Relaxed structures from a DFT study of N on O's site in amorphous In-Ga-Zn oxide (In:Ga:Zn = 1:2:1)

They can include metastable forms and reference structures, such as a clean host or a free molecule. Learned potentials proposed many of the starting structures, and made any amorphous part.

A periodic cell (Ga36In18NO98Zn18, charge +1), relaxed in r2SCAN:
171
Lattice="12.8322 0 0 0 12.8322 0 0 0 12.8322" pbc="T T T"
Ga 2.255 12.164 0.028
Zn 7.609 1.457 0.105
Zn 2.131 2.321 0.081
O 6.763 8.048 0.099
O 9.514 7.09 0.297
O 11.886 9.075 0.305
O 8.777 10.163 0.441
O 10.641 12.458 0.64
O 4.553 0.183 0.744
O 12.438 6.28 0.738
O 5.871 10.374 0.72
O 7.717 12.51 0.794
O 4.341 8.11 0.885
O 6.446 2.702 1.041
Ga 10.168 2.743 0.973
O 4.301 5.3 0.968
O 2.936 10.764 1.146
O 1.572 3.705 1.17
O 1.592 7.793 1.197
In 12.492 0.092 1.446
O 1.694 0.645 1.434
O 11.841 2.16 1.431
Ga 7.382 9.392 1.371
O 7.331 5.41 1.564
Ga 4.623 11.373 1.605
Ga 9.244 11.71 1.624
In 5.69 6.748 1.888
Zn 5.101 1.604 2.02
Ga 2.169 9.349 2.04
Zn 8.875 6.526 2.092
Ga 11.795 9.463 2.092
Ga 0.104 3.415 2.208
Zn 3.205 4.257 2.245
Ga 7.447 3.736 2.265
O 9.075 2.887 2.465
O 7.432 7.989 2.646
In 0.276 6.544 2.734
O 10.55 10.699 2.719
O 3.746 2.547 2.948
O 0.595 9.909 2.884
O 8.78 0.135 3.03
O 11.471 7.907 3.033
O 7.573 10.557 2.952
O 12.101 4.743 3.116
Zn 2.225 1.367 3.157
O 2.055 5.387 3.407
O 4.752 11.132 3.425
O 3.15 8.744 3.47
O 12.247 12.802 3.524
O 5.947 0.747 3.708
O 4.842 6.134 3.726
O 0.697 2.513 3.842
O 6.542 3.687 3.832
O 9.527 5.991 3.826
Ga 7.274 12.212 3.781
Ga 9.336 1.518 4.082
Ga 7.605 9.113 4.164
Zn 3.013 6.902 4.259
Ga 11.159 11.49 4.318
Ga 10.35 7.517 4.435
Zn 10.66 4.512 4.49
Ga 4.342 9.566 4.543
Ga 12.206 1.398 4.703
O 10.753 2.533 4.669
O 2.324 0.315 4.792
Ga 5.851 5.111 4.843
Zn 0.536 9.267 4.819
In 4.279 12.628 4.847
O 0.897 7.329 4.904
In 1.331 4.21 5.016
O 9.146 8.816 5.023
Ga 6.208 2.188 5.062
O 6.033 8.998 5.084
O 10.186 12.783 5.209
O 8.005 1.82 5.356
O 11.764 10.258 5.52
O 7.445 11.604 5.52
O 3.788 7.955 5.899
O 12.465 4.911 5.965
O 6.641 6.363 5.969
O 4.223 10.788 5.995
O 5.535 3.705 6.052
O 11.141 7.417 6.076
O 5.08 1.073 6.235
O 2.744 5.306 6.344
O 12.706 0.846 6.384
Ga 1.72 0.91 6.475
O 2.065 2.733 6.461
O 9.495 4.414 6.468
Ga 12.765 6.703 6.525
Ga 5.536 7.707 6.594
O 1.373 9.861 6.567
Zn 6.256 10.673 6.692
Zn 8.974 2.635 6.842
In 9.049 12.11 6.792
Zn 9.958 8.824 6.859
Zn 8.252 5.821 6.978
Ga 2.821 7.001 7.182
Ga 2.831 10.674 7.226
Zn 11.184 4.456 7.414
Ga 2.824 3.945 7.58
In 12.528 10.446 7.613
O 2.53 12.473 7.551
Ga 5.931 3.636 7.835
O 6.13 9.029 7.791
O 9.264 1.063 7.923
O 1.181 7.1 7.925
O 8.841 7.44 7.909
O 8.582 10.229 7.942
Ga 5.207 0.675 8.048
O 10.919 11.788 7.998
O 4.414 6.849 8.137
O 6.072 11.899 8.246
O 7.145 4.859 8.341
In 11.597 0.884 8.351
O 6.535 1.963 8.358
O 11.752 5.99 8.448
O 11.187 9.082 8.491
O 11.575 2.979 8.552
O 4.286 3.632 8.59
Ga 7.706 8.642 8.77
O 3.397 9.93 8.829
O 0.859 1.344 8.959
O 1.841 4.262 9.189
Zn 5.212 10.522 9.263
In 10.402 7.233 9.438
O 4.081 0.753 9.495
Ga 0.433 3.012 9.468
In 9.947 10.567 9.518
O 0.601 11.211 9.499
In 7.967 1.129 9.649
In 2.146 12.712 9.706
Ga 5.013 7.163 9.806
In 0.459 5.904 9.882
O 8.694 3.031 10.042
Ga 7.754 4.599 10.038
O 6.743 7.64 9.996
Zn 3.719 3.996 10.366
O 11.2 1.069 10.491
O 9.175 5.74 10.463
O 9.148 8.735 10.491
Ga 2.651 9.6 10.526
O 8.817 12.205 10.602
In 10.611 3.121 10.836
O 12.556 3.983 10.841
O 5.033 5.557 10.78
O 3.985 8.265 11.016
O 5.991 10.203 10.955
O 11.724 6.948 11.15
Ga 12.829 10.692 11.235
O 11.012 10.927 11.235
O 2.985 11.282 11.228
O 6.597 0.765 11.292
O 1.017 9.122 11.26
N 6.399 5.119 11.355
In 4.544 1.023 11.513
O 1.613 6.529 11.478
O 2.381 0.879 11.696
In 7.905 6.929 11.667
Ga 10.333 12.817 11.69
In 7.213 11.519 11.926
O 4.009 3.024 11.97
Ga 5.268 9.026 12.299
Zn 10.123 9.12 12.306
O 9.457 1.747 12.401
Ga 0.291 7.701 12.463
Ga 10.929 5.957 12.617
O 10.329 4.229 12.699
O 0.463 11.747 12.662
Zn 5.524 4.089 12.77
In 3.11 6.718 12.808

A periodic cell (Ga36In18NO98Zn18, charge +1), relaxed in HSE06:
171
Lattice="12.8322 0 0 0 12.8322 0 0 0 12.8322" pbc="T T T"
Ga 2.242 12.161 0.02
Zn 7.615 1.457 0.102
Zn 2.136 2.309 0.093
O 6.788 8.075 0.074
O 9.51 7.068 0.305
O 11.889 9.079 0.319
O 8.787 10.166 0.467
O 10.646 12.467 0.636
O 4.566 0.186 0.741
O 5.866 10.373 0.735
O 12.447 6.298 0.757
O 7.728 12.508 0.788
O 4.37 8.089 0.868
O 6.453 2.709 1.034
Ga 10.172 2.746 0.985
O 4.282 5.311 0.952
O 2.932 10.769 1.139
O 1.559 3.694 1.172
O 1.6 7.813 1.186
In 12.486 0.099 1.449
O 1.679 0.637 1.432
Ga 7.378 9.402 1.371
O 11.838 2.16 1.452
O 7.3 5.4 1.588
Ga 4.616 11.379 1.598
Ga 9.254 11.713 1.618
In 5.678 6.738 1.89
Zn 5.119 1.602 2.023
Ga 2.158 9.364 2.041
Zn 8.843 6.521 2.088
Ga 11.797 9.464 2.103
Ga 0.103 3.415 2.219
Zn 3.193 4.259 2.235
Ga 7.441 3.725 2.274
O 9.07 2.885 2.464
O 7.411 7.99 2.632
In 0.265 6.539 2.749
O 10.558 10.706 2.721
O 3.742 2.541 2.915
O 0.593 9.921 2.887
O 8.781 0.126 3.031
O 11.477 7.914 3.043
O 7.561 10.55 2.971
O 12.094 4.742 3.114
Zn 2.222 1.371 3.15
O 2.042 5.378 3.416
O 3.16 8.744 3.446
O 4.72 11.148 3.42
O 12.237 12.805 3.525
O 5.956 0.732 3.723
O 4.843 6.108 3.718
O 6.536 3.665 3.837
O 9.531 5.993 3.814
Ga 7.289 12.202 3.799
O 0.698 2.518 3.853
Ga 9.34 1.499 4.088
Zn 3.017 6.902 4.242
Ga 7.597 9.093 4.157
Ga 11.154 11.493 4.322
Ga 10.348 7.51 4.431
Zn 10.646 4.501 4.479
Ga 4.337 9.58 4.517
Ga 12.214 1.397 4.705
O 10.754 2.516 4.662
O 2.343 0.328 4.79
Ga 5.847 5.089 4.841
Zn 0.529 9.289 4.823
O 0.895 7.347 4.862
In 4.282 12.629 4.853
In 1.347 4.2 5.027
O 9.128 8.785 5.026
O 6.012 8.983 5.048
Ga 6.221 2.172 5.073
O 10.169 12.768 5.216
O 8.016 1.821 5.356
O 11.746 10.263 5.529
O 7.454 11.604 5.54
O 3.772 7.933 5.884
O 12.5 4.922 5.967
O 6.63 6.344 5.963
O 4.202 10.782 5.98
O 5.558 3.687 6.059
O 11.159 7.403 6.062
O 5.09 1.06 6.241
O 12.708 0.837 6.381
O 2.752 5.285 6.351
Ga 1.719 0.901 6.466
O 2.058 2.724 6.473
O 9.517 4.414 6.471
Ga 12.8 6.715 6.478
Ga 5.519 7.697 6.552
O 1.352 9.899 6.57
Zn 6.225 10.68 6.679
Zn 9.001 2.63 6.832
In 9.051 12.107 6.809
Zn 9.983 8.799 6.854
Zn 8.247 5.805 6.981
Ga 2.829 6.98 7.182
Ga 2.822 10.681 7.227
Zn 11.212 4.482 7.415
Ga 2.808 3.935 7.594
In 12.513 10.452 7.624
O 2.536 12.481 7.551
O 6.119 9.016 7.731
Ga 5.928 3.623 7.844
O 9.248 1.055 7.93
O 1.181 7.098 7.885
O 8.854 7.432 7.91
O 8.575 10.226 7.975
O 10.906 11.788 8.014
Ga 5.206 0.669 8.057
O 4.415 6.861 8.137
O 6.045 11.886 8.233
O 7.158 4.828 8.345
In 11.595 0.876 8.361
O 6.524 1.954 8.388
O 11.585 2.964 8.514
O 11.752 5.987 8.499
O 11.178 9.088 8.489
O 4.28 3.629 8.586
Ga 7.682 8.639 8.682
O 3.387 9.937 8.828
O 0.841 1.324 8.985
O 1.822 4.253 9.188
Zn 5.183 10.56 9.294
Ga 0.417 3.002 9.448
O 4.088 0.722 9.51
In 10.411 7.237 9.458
In 9.939 10.546 9.536
O 0.603 11.214 9.488
In 7.978 1.147 9.663
In 2.148 12.712 9.707
Ga 5.027 7.191 9.795
In 0.441 5.875 9.92
Ga 7.761 4.611 10.049
O 6.751 7.705 9.974
O 8.696 3.039 10.072
Zn 3.753 4.017 10.366
O 11.175 1.081 10.485
O 9.168 5.758 10.463
O 9.215 8.715 10.548
Ga 2.641 9.595 10.521
O 8.811 12.21 10.609
O 5.077 5.574 10.746
O 12.541 3.958 10.828
In 10.607 3.114 10.86
O 3.996 8.283 11.008
O 5.97 10.246 10.979
O 11.734 6.934 11.173
Ga 0.004 10.707 11.225
O 11.024 10.957 11.216
O 2.953 11.277 11.218
O 6.597 0.77 11.291
N 6.4 5.16 11.336
O 1.006 9.127 11.252
In 4.55 1.033 11.516
O 1.62 6.538 11.478
In 7.924 6.979 11.633
O 2.4 0.874 11.702
Ga 10.337 12.812 11.684
In 7.213 11.538 11.927
O 4.034 3.028 11.957
Ga 5.281 9.031 12.299
Zn 10.127 9.106 12.335
O 9.466 1.756 12.415
Ga 0.29 7.71 12.467
Ga 10.937 5.961 12.642
O 10.362 4.227 12.711
O 0.454 11.758 12.658
Zn 5.541 4.114 12.764
In 3.098 6.737 12.819

A periodic cell (Ga36In18NO98Zn18, net moment 1 μB), relaxed in r2SCAN:
171
Lattice="12.8322 0 0 0 12.8322 0 0 0 12.8322" pbc="T T T"
Ga 2.243 12.143 0.011
Zn 7.543 1.467 0.068
Zn 2.113 2.302 0.069
O 6.796 8.003 0.125
O 11.853 9.085 0.297
O 9.511 7.069 0.386
O 8.775 10.152 0.432
O 10.615 12.474 0.595
O 4.551 0.156 0.721
O 12.419 6.299 0.743
O 5.865 10.346 0.655
O 7.715 12.506 0.73
O 4.327 8.057 0.831
Ga 10.11 2.758 0.917
O 6.368 2.702 1.008
O 4.311 5.253 1.05
O 1.53 3.695 1.163
O 1.606 7.764 1.218
O 2.934 10.761 1.169
In 12.474 0.125 1.38
O 1.684 0.657 1.392
O 11.776 2.185 1.42
Ga 7.378 9.374 1.356
O 7.342 5.488 1.554
Ga 4.637 11.345 1.589
Ga 9.228 11.713 1.597
In 5.617 6.769 1.942
Zn 5.043 1.603 1.991
Ga 2.237 9.3 2.05
Ga 11.832 9.469 2.08
Ga 0.067 3.418 2.215
Ga 7.332 3.768 2.192
Zn 8.879 6.571 2.217
Zn 3.162 4.224 2.255
O 8.989 2.932 2.387
In 0.31 6.56 2.713
O 7.379 8.014 2.696
O 10.591 10.73 2.671
O 0.644 9.877 2.876
O 7.607 10.578 2.913
O 8.767 0.17 2.986
O 3.698 2.518 2.952
O 11.501 7.928 3.049
O 12.116 4.779 3.126
Zn 2.169 1.337 3.153
O 2.064 5.394 3.424
O 4.848 11.114 3.413
O 3.249 8.733 3.489
O 12.364 12.817 3.459
O 5.935 0.791 3.681
Ga 7.249 12.24 3.731
O 0.659 2.516 3.839
O 6.521 3.741 3.82
O 4.854 6.188 3.804
Ga 9.282 1.646 3.943
O 9.552 6.056 3.919
Ga 7.606 9.168 4.177
Ga 11.261 11.516 4.234
Zn 3.016 6.906 4.313
Zn 10.704 4.582 4.536
Ga 10.403 7.593 4.477
O 10.724 2.604 4.572
Ga 4.405 9.56 4.627
Ga 12.115 1.383 4.681
O 2.359 0.307 4.776
Zn 0.572 9.287 4.815
Ga 5.859 5.14 4.894
O 0.919 7.345 4.924
In 4.317 12.602 4.85
In 1.304 4.215 5.009
O 9.162 8.865 5.003
O 10.342 0.067 5.069
Ga 6.207 2.205 5.051
O 8.023 1.878 5.303
O 6.126 9.09 5.26
O 11.823 10.316 5.468
O 7.47 11.713 5.467
O 12.451 4.956 5.97
O 6.642 6.383 6.035
O 3.858 7.991 5.97
O 4.165 10.81 5.98
O 5.574 3.713 6.085
O 11.143 7.506 6.141
O 5.094 1.081 6.229
O 2.765 5.345 6.321
Ga 1.727 0.932 6.425
O 12.714 0.934 6.358
O 2.106 2.757 6.425
O 9.521 4.453 6.48
Ga 12.769 6.749 6.539
O 1.365 9.803 6.599
In 9.194 12.222 6.62
Ga 5.582 7.727 6.743
Zn 9.006 2.666 6.806
Zn 9.784 8.836 6.908
Zn 6.73 10.577 6.873
Zn 8.256 5.826 7.004
Ga 2.841 7.02 7.209
Ga 2.809 10.686 7.207
Zn 11.193 4.487 7.449
Ga 2.884 3.966 7.536
O 2.464 12.476 7.525
O 8.674 10.426 7.615
In 12.513 10.421 7.605
O 9.325 1.092 7.855
Ga 5.942 3.611 7.885
O 1.192 7.109 7.938
Ga 5.244 0.611 8.025
O 8.75 7.436 8.013
O 6.267 8.94 8.034
O 10.997 11.83 7.974
O 4.415 6.849 8.197
In 11.653 0.907 8.339
O 6.552 1.929 8.349
O 6.087 11.838 8.257
O 7.184 4.819 8.374
O 11.625 3 8.547
O 11.746 6.029 8.469
O 11.129 9.108 8.501
O 4.295 3.674 8.625
O 3.371 9.965 8.82
O 0.89 1.367 8.947
O 1.823 4.298 9.106
Ga 7.569 8.273 9.234
Zn 5.22 10.417 9.232
O 4.086 0.732 9.446
Ga 0.473 3.039 9.431
In 9.84 10.617 9.392
In 10.39 7.284 9.459
O 0.607 11.209 9.496
In 8.012 1.147 9.608
In 2.147 12.704 9.681
O 8.913 3.007 9.825
In 0.451 5.947 9.882
Ga 7.96 4.55 9.996
Ga 4.787 6.947 9.973
O 6.578 7.161 10.29
Zn 3.487 3.994 10.365
O 8.99 8.856 10.377
O 11.257 1.034 10.502
O 9.209 5.829 10.504
Ga 2.633 9.645 10.529
O 8.81 12.223 10.54
In 10.709 3.083 10.838
O 12.622 3.988 10.844
O 6.153 10.05 10.869
O 3.967 8.371 11.003
O 4.174 5.643 11.073
O 6.584 0.743 11.24
O 11.662 7.027 11.17
Ga 12.776 10.698 11.203
O 10.948 10.879 11.162
O 3.038 11.303 11.24
O 1.005 9.17 11.275
In 4.517 0.98 11.474
N 6.848 4.603 11.536
O 1.497 6.599 11.5
Ga 10.321 12.782 11.642
O 2.335 0.85 11.66
O 3.902 2.945 11.943
In 7.203 11.496 11.87
In 7.815 6.443 12.082
O 9.407 1.767 12.338
Ga 5.314 8.953 12.252
Zn 10.079 9.113 12.27
Ga 0.285 7.737 12.48
Zn 5.328 4.116 12.607
Ga 10.927 5.982 12.612
O 0.439 11.737 12.64
O 10.32 4.246 12.651
In 3.13 6.618 12.712

A periodic cell (Ga36In18NO98Zn18, net moment 1 μB), relaxed in HSE06:
171
Lattice="12.8322 0 0 0 12.8322 0 0 0 12.8322" pbc="T T T"
Ga 2.229 12.136 0.003
Zn 7.549 1.465 0.065
Zn 2.13 2.29 0.082
O 6.814 8.026 0.109
O 11.853 9.085 0.307
O 9.498 7.044 0.397
O 8.783 10.149 0.457
O 10.623 12.472 0.587
O 4.564 0.151 0.717
O 12.42 6.315 0.75
O 5.858 10.344 0.67
O 7.732 12.498 0.712
O 4.349 8.029 0.811
Ga 10.115 2.768 0.921
O 6.377 2.7 1.012
O 4.288 5.258 1.04
O 1.518 3.683 1.163
O 1.611 7.773 1.214
O 2.927 10.759 1.161
In 12.47 0.132 1.378
O 1.673 0.645 1.389
O 11.772 2.185 1.433
Ga 7.37 9.383 1.359
O 7.309 5.482 1.583
Ga 4.626 11.345 1.589
Ga 9.238 11.713 1.588
In 5.601 6.754 1.945
Zn 5.059 1.592 1.996
Ga 2.228 9.306 2.055
Ga 11.835 9.467 2.088
Ga 0.067 3.415 2.222
Ga 7.325 3.762 2.205
Zn 3.146 4.225 2.249
Zn 8.844 6.567 2.223
O 8.985 2.931 2.382
In 0.308 6.556 2.711
O 7.352 8.017 2.689
O 10.601 10.736 2.67
O 3.692 2.511 2.916
O 0.644 9.887 2.877
O 7.592 10.573 2.93
O 8.773 0.165 2.978
Zn 2.166 1.341 3.147
O 12.115 4.782 3.114
O 11.52 7.933 3.063
O 2.049 5.386 3.434
O 4.817 11.121 3.413
O 3.265 8.729 3.47
O 12.358 12.825 3.453
O 5.943 0.774 3.695
Ga 7.269 12.237 3.746
O 0.658 2.524 3.847
O 6.516 3.724 3.829
O 4.855 6.162 3.8
Ga 9.285 1.642 3.931
O 9.564 6.06 3.909
Ga 7.596 9.154 4.173
Ga 11.262 11.522 4.23
Zn 3.02 6.906 4.301
Zn 10.708 4.579 4.526
Ga 10.408 7.59 4.476
O 10.725 2.596 4.562
Ga 4.4 9.566 4.618
Ga 12.117 1.384 4.681
O 2.381 0.324 4.775
Zn 0.563 9.304 4.818
Ga 5.854 5.123 4.9
O 0.931 7.362 4.899
In 4.322 12.594 4.861
In 1.313 4.208 5.018
O 9.148 8.838 5
O 10.34 0.065 5.067
Ga 6.217 2.188 5.06
O 8.034 1.879 5.291
O 6.117 9.092 5.256
O 11.813 10.331 5.471
O 7.493 11.723 5.479
O 12.474 4.97 5.964
O 6.627 6.368 6.04
O 3.857 7.977 5.962
O 4.13 10.804 5.967
O 5.595 3.694 6.093
O 11.165 7.51 6.131
O 5.106 1.064 6.236
O 2.771 5.329 6.327
Ga 1.727 0.929 6.415
O 12.717 0.935 6.355
O 2.097 2.755 6.435
O 9.538 4.453 6.488
Ga 12.8 6.764 6.498
O 1.342 9.829 6.608
In 9.211 12.229 6.625
Ga 5.578 7.729 6.734
Zn 9.031 2.66 6.782
Zn 9.793 8.83 6.904
Zn 6.756 10.577 6.878
Zn 8.247 5.809 7.009
Ga 2.848 7.007 7.203
Ga 2.796 10.693 7.214
Zn 11.216 4.511 7.448
Ga 2.873 3.96 7.546
O 2.459 12.484 7.528
O 8.697 10.438 7.61
In 12.501 10.427 7.613
O 9.318 1.092 7.856
Ga 5.941 3.592 7.893
O 1.194 7.097 7.909
Ga 5.246 0.595 8.033
O 8.769 7.423 8.008
O 6.285 8.93 8.023
O 11.002 11.842 7.985
O 4.413 6.869 8.199
O 6.066 11.816 8.244
In 11.66 0.908 8.347
O 6.543 1.913 8.373
O 7.189 4.789 8.383
O 11.632 2.992 8.522
O 11.745 6.024 8.512
O 11.125 9.117 8.502
O 4.291 3.67 8.619
O 3.359 9.964 8.819
O 0.876 1.357 8.974
O 1.815 4.291 9.111
Ga 7.586 8.253 9.213
Zn 5.218 10.398 9.229
Ga 0.463 3.037 9.417
In 9.84 10.62 9.388
O 4.09 0.706 9.456
In 10.399 7.291 9.466
O 0.606 11.215 9.491
In 8.024 1.159 9.612
In 2.147 12.705 9.684
O 8.912 3.01 9.865
In 0.437 5.93 9.906
Ga 7.964 4.557 10.008
Ga 4.784 6.965 9.972
O 6.573 7.179 10.28
Zn 3.502 4.006 10.364
O 8.989 8.865 10.356
O 11.24 1.04 10.499
O 9.189 5.857 10.498
Ga 2.624 9.643 10.526
O 8.806 12.23 10.539
O 12.611 3.975 10.829
In 10.713 3.074 10.851
O 6.128 10.087 10.89
O 3.972 8.388 11.001
O 4.16 5.663 11.062
O 6.584 0.747 11.237
O 11.652 7.029 11.184
Ga 12.778 10.71 11.193
O 10.947 10.881 11.151
O 3.006 11.299 11.233
O 0.993 9.174 11.266
In 4.519 0.979 11.474
O 1.49 6.606 11.5
N 6.852 4.638 11.55
Ga 10.315 12.785 11.64
O 2.353 0.843 11.665
O 3.917 2.938 11.931
In 7.193 11.515 11.864
In 7.816 6.478 12.064
Ga 5.322 8.96 12.253
Zn 10.09 9.147 12.27
O 9.417 1.771 12.352
Ga 0.283 7.745 12.483
Zn 5.329 4.113 12.622
O 10.347 4.244 12.65
Ga 10.926 5.99 12.628
O 0.426 11.749 12.632
In 3.128 6.625 12.699

A periodic cell (Ga36In18NO98Zn18, charge -1), relaxed in r2SCAN:
171
Lattice="12.8322 0 0 0 12.8322 0 0 0 12.8322" pbc="T T T"
Zn 5.466 4.013 0.044
Ga 2.207 12.254 0.022
Zn 7.567 1.393 0.117
O 6.568 7.924 0.125
O 11.877 9.233 0.399
O 8.765 10.028 0.409
O 9.167 6.878 0.452
O 10.598 12.324 0.624
O 4.506 0.156 0.732
O 12.17 6.351 0.735
O 5.818 10.304 0.698
O 7.7 12.408 0.73
O 4.097 8.081 0.787
Ga 10.107 2.751 0.927
O 4.194 5.296 0.936
O 6.389 2.585 1.112
O 1.461 3.695 1.109
O 2.908 10.736 1.081
O 1.484 7.705 1.185
Ga 7.339 9.282 1.288
In 12.441 0.073 1.397
O 1.631 0.495 1.504
O 11.751 2.132 1.456
O 7.102 5.379 1.554
Ga 4.578 11.341 1.577
Ga 9.183 11.606 1.63
In 5.45 6.79 1.884
Ga 2.252 9.236 1.936
Zn 4.957 1.57 2.031
Zn 3.081 4.188 2.133
Ga 0.044 3.391 2.203
Ga 11.836 9.483 2.178
Ga 7.337 3.702 2.263
Zn 8.662 6.447 2.253
O 9.018 2.961 2.409
In 0.248 6.503 2.629
O 7.276 7.981 2.672
O 10.535 10.684 2.761
O 0.699 9.88 2.861
O 7.628 10.555 2.872
O 8.698 0.177 2.968
O 3.666 2.566 2.98
Zn 2.179 1.316 3.13
O 12.058 4.746 3.122
O 11.524 7.915 3.11
O 2.018 5.372 3.376
O 3.308 8.721 3.375
O 4.851 11.155 3.403
O 12.295 12.79 3.496
O 5.901 0.802 3.707
Ga 7.179 12.211 3.69
O 0.683 2.526 3.825
O 4.824 6.136 3.772
O 6.551 3.707 3.886
O 9.466 5.999 3.912
Ga 9.296 1.551 4.023
Ga 7.608 9.141 4.122
Zn 3.007 6.903 4.184
Ga 11.19 11.514 4.297
O 10.74 2.558 4.547
Zn 10.648 4.521 4.523
Ga 10.357 7.518 4.454
Ga 4.402 9.569 4.564
Ga 12.174 1.405 4.652
O 2.33 0.353 4.826
O 0.999 7.42 4.825
Zn 0.624 9.388 4.77
Ga 5.82 5.11 4.892
In 4.279 12.624 4.886
In 1.42 4.166 5.015
O 9.133 8.792 4.992
O 10.249 0.049 5.099
Ga 6.221 2.173 5.088
O 6.128 9.088 5.197
O 8.046 1.897 5.387
O 7.401 11.747 5.444
O 11.798 10.284 5.479
O 3.876 8.015 5.836
O 4.162 10.793 5.945
O 12.598 4.956 6.031
O 6.638 6.336 6.034
O 5.529 3.683 6.089
O 11.134 7.397 6.118
O 5.124 1.059 6.269
O 2.863 5.341 6.269
Ga 0.015 6.792 6.288
O 12.702 0.991 6.354
O 2.238 2.762 6.442
Ga 1.724 0.973 6.524
O 9.712 4.487 6.468
O 1.354 9.867 6.559
Ga 5.594 7.745 6.651
In 9.079 12.303 6.657
Zn 6.693 10.585 6.826
Zn 9.004 2.773 6.888
Zn 8.323 5.797 6.948
Zn 9.796 8.833 6.879
Ga 2.871 7.046 7.047
Ga 2.816 10.705 7.189
Zn 11.35 4.566 7.544
O 8.66 10.446 7.541
O 2.562 12.491 7.533
Ga 2.975 4.008 7.571
In 12.489 10.429 7.598
Ga 6.022 3.562 7.849
O 1.197 7.2 7.759
O 9.344 1.157 7.892
O 6.248 8.961 7.948
O 8.75 7.404 7.968
O 10.98 11.848 7.964
Ga 5.241 0.591 8.067
O 4.396 6.944 8.086
In 11.621 0.939 8.33
O 7.478 4.55 8.259
O 6.061 11.805 8.252
O 6.57 1.88 8.399
O 11.1 9.089 8.454
O 4.41 3.786 8.647
O 11.674 3.051 8.729
O 0.942 1.335 8.758
O 1.655 4.376 8.834
O 3.343 9.945 8.789
O 11.756 5.936 8.855
Ga 7.523 8.258 9.139
Zn 5.183 10.408 9.223
In 9.795 10.62 9.343
Ga 0.62 2.991 9.415
O 4.098 0.773 9.482
In 10.321 7.287 9.506
O 0.654 11.171 9.464
In 0.828 6.142 9.598
In 8.042 1.183 9.7
In 2.16 12.749 9.696
Ga 4.64 7.132 9.88
O 9.038 2.96 9.982
Ga 7.965 4.429 10.067
O 6.432 7.249 10.199
O 8.853 8.925 10.252
O 11.248 0.877 10.486
Zn 4.687 4.242 10.509
Ga 2.517 9.75 10.484
O 9.071 5.855 10.563
O 8.772 12.194 10.551
O 3.671 5.858 10.727
In 10.92 2.933 10.908
O 6.001 10.09 10.914
O 3.828 8.472 10.988
O 10.916 10.816 11.121
O 0.229 3.277 11.16
O 0.922 9.162 11.24
Ga 12.749 10.729 11.176
O 2.971 11.373 11.219
O 6.564 0.747 11.289
N 6.543 4.526 11.305
O 11.196 7.46 11.417
In 4.486 1.104 11.519
O 1.154 6.546 11.528
O 2.318 0.951 11.658
Ga 10.299 12.692 11.679
In 7.146 11.48 11.846
O 3.947 3.062 11.944
In 7.506 6.349 11.987
Zn 10.148 9.1 12.213
Zn 1.803 2.726 12.326
Ga 5.144 9.003 12.275
O 9.441 1.664 12.408
Ga 0.064 7.78 12.495
O 0.407 11.848 12.529
O 10.431 4.179 12.586
Ga 10.656 6.029 12.616
In 2.951 6.613 12.581
